Relaxed structures: Fm-3m Ag(110) on I-42d ZnSnAs2(110)

4 cells of Ag(110) on 1 of ZnSnAs2(110), with [1-11] along [1-11]; the film is strained by +1.4% and +1.3% in the plane and −0.8% along its normal. The learned potential PET-MAD placed the film on the substrate, for up to three pairs of terminations. DFT then relaxed up to 6 Å on each side of the interface, with the rest of the substrate held and the rest of the film rigid, and the same atoms of each slab alone.

The interface (32 Ag, 22 As, 11 Sn and 11 Zn atoms), relaxed in r2SCAN+rVV10:
76
Lattice="7.1687 0 0 -2.3937 6.7572 0 0 0 46.08" pbc="T T F"
As 2.604 0.789 6.608
As 4.857 4.075 6.664
Zn 2.673 3.09 7.327
Sn -2.019 6.585 7.292
Zn 3.506 0.043 8.79
As 1.245 4.325 8.843
Sn -1.184 3.351 8.916
As 5.871 0.737 9.049
As 2.344 0.762 10.878
Sn 2.394 3.385 11
Zn -2.385 6.745 11.018
As 4.849 4.293 11.106
As 6.03 0.924 12.966
Sn 3.584 0 13.063
Zn -1.197 3.379 13.063
As 1.136 4.144 13.161
As 4.72 4.144 15.034
Sn 0 0 15.132
Zn 2.388 3.379 15.132
As 2.445 0.924 15.229
As 1.248 4.303 17.103
Zn 3.584 0 17.2
Sn -1.197 3.379 17.2
As 5.917 0.765 17.298
As 2.333 0.765 19.171
Zn 0 0 19.269
Sn 2.388 3.379 19.269
As 4.833 4.303 19.366
As 6.03 0.924 21.24
Sn 3.584 0 21.337
Zn -1.197 3.379 21.337
As 1.136 4.144 21.435
As 4.71 4.136 23.271
Zn 2.383 3.384 23.413
Sn 4.773 6.745 23.405
As 2.438 0.936 23.489
Sn -1.149 3.346 25.383
As 1.276 4.29 25.394
Zn 1.175 6.717 25.41
As 5.917 0.735 25.597
Zn -2.032 6.649 27.229
As 2.562 0.843 27.494
As 4.854 4.243 27.535
Sn 2.227 3.49 27.742
Ag 1.065 1.475 29.639
Ag 5.954 3.213 29.612
Ag 1.191 6.622 29.623
Ag 3.533 5.042 29.754
Ag 1.176 4.051 30.93
Ag 5.942 0.736 31.05
Ag 3.562 2.384 31.024
Ag -1.21 5.758 31.035
Ag 5.977 3.236 32.429
Ag 1.186 6.579 32.427
Ag 1.19 1.538 32.451
Ag 3.574 4.912 32.492
Ag 1.189 4.058 33.847
Ag 5.971 0.691 33.889
Ag 3.589 2.362 33.857
Ag -1.193 5.757 33.873
Ag 1.197 1.528 35.288
Ag 5.975 3.217 35.288
Ag 3.584 4.906 35.288
Ag 1.194 6.596 35.288
Ag 5.978 0.681 36.69
Ag 3.587 2.371 36.69
Ag 1.196 4.06 36.69
Ag -1.194 5.749 36.69
Ag 1.198 1.524 38.187
Ag 5.976 3.214 38.187
Ag 3.585 4.903 38.187
Ag 1.194 6.592 38.187
Ag 5.975 0.679 39.474
Ag 3.584 2.368 39.474
Ag 1.194 4.058 39.474
Ag -1.197 5.747 39.474

The slab of I-42d ZnSnAs2(110) alone (22 As, 11 Sn and 11 Zn atoms), relaxed in r2SCAN+rVV10:
44
Lattice="7.1687 0 0 -2.3937 6.7572 0 0 0 34.56" pbc="T T F"
As 2.604 0.789 6.688
As 4.857 4.075 6.743
Zn 2.673 3.09 7.406
Sn -2.019 6.585 7.371
Zn 3.506 0.043 8.869
As 1.245 4.325 8.923
Sn -1.184 3.351 8.995
As 5.871 0.737 9.129
As 2.344 0.762 10.958
Sn 2.394 3.385 11.079
Zn -2.385 6.745 11.098
As 4.849 4.293 11.185
As 6.03 0.924 13.046
Sn 3.584 0 13.143
Zn -1.197 3.379 13.143
As 1.136 4.144 13.24
As 4.72 4.144 15.114
Sn 0 0 15.211
Zn 2.388 3.379 15.211
As 2.445 0.924 15.309
As 1.248 4.303 17.183
Zn 3.584 0 17.28
Sn -1.197 3.379 17.28
As 5.917 0.765 17.377
Zn 0 0 19.348
As 2.333 0.765 19.251
Sn 2.388 3.379 19.348
As 4.833 4.303 19.446
As 6.03 0.924 21.32
Sn 3.584 0 21.417
Zn -1.197 3.379 21.417
As 1.136 4.144 21.514
As 4.739 4.13 23.388
Zn 2.405 3.376 23.464
Sn 4.771 6.745 23.471
As 2.447 0.912 23.602
As 1.249 4.368 25.44
As 5.901 0.748 25.633
Sn -1.166 3.363 25.563
Zn 3.512 0.082 25.691
Zn -2.01 6.56 27.128
Sn 2.68 3.073 27.164
As 4.94 4.195 27.806
As 2.505 0.662 27.89

The strained slab of Fm-3m Ag(110) alone (32 Ag atoms), relaxed in r2SCAN+rVV10:
32
Lattice="7.1687 0 0 -2.3937 6.7572 0 0 0 23.04" pbc="T T F"
Ag 1.195 1.522 6.616
Ag 5.976 3.214 6.615
Ag 3.579 4.894 6.614
Ag 1.187 6.582 6.616
Ag 5.974 0.676 7.895
Ag 3.588 2.361 7.899
Ag 1.195 4.052 7.907
Ag -1.201 5.745 7.904
Ag 1.197 1.518 9.406
Ag 5.972 3.204 9.404
Ag 3.583 4.901 9.404
Ag 1.195 6.592 9.406
Ag 5.978 0.676 10.799
Ag 3.584 2.369 10.8
Ag 1.192 4.056 10.799
Ag -1.194 5.742 10.798
Ag 1.195 1.522 12.239
Ag 5.973 3.211 12.239
Ag 3.583 4.901 12.239
Ag 1.192 6.59 12.239
Ag 5.976 0.676 13.642
Ag 3.586 2.365 13.642
Ag 1.195 4.054 13.642
Ag -1.196 5.744 13.642
Ag 1.196 1.518 15.138
Ag 5.974 3.208 15.138
Ag 3.584 4.897 15.138
Ag 1.193 6.586 15.138
Ag 5.974 0.673 16.426
Ag 3.583 2.363 16.426
Ag 1.192 4.052 16.426
Ag -1.198 5.741 16.426
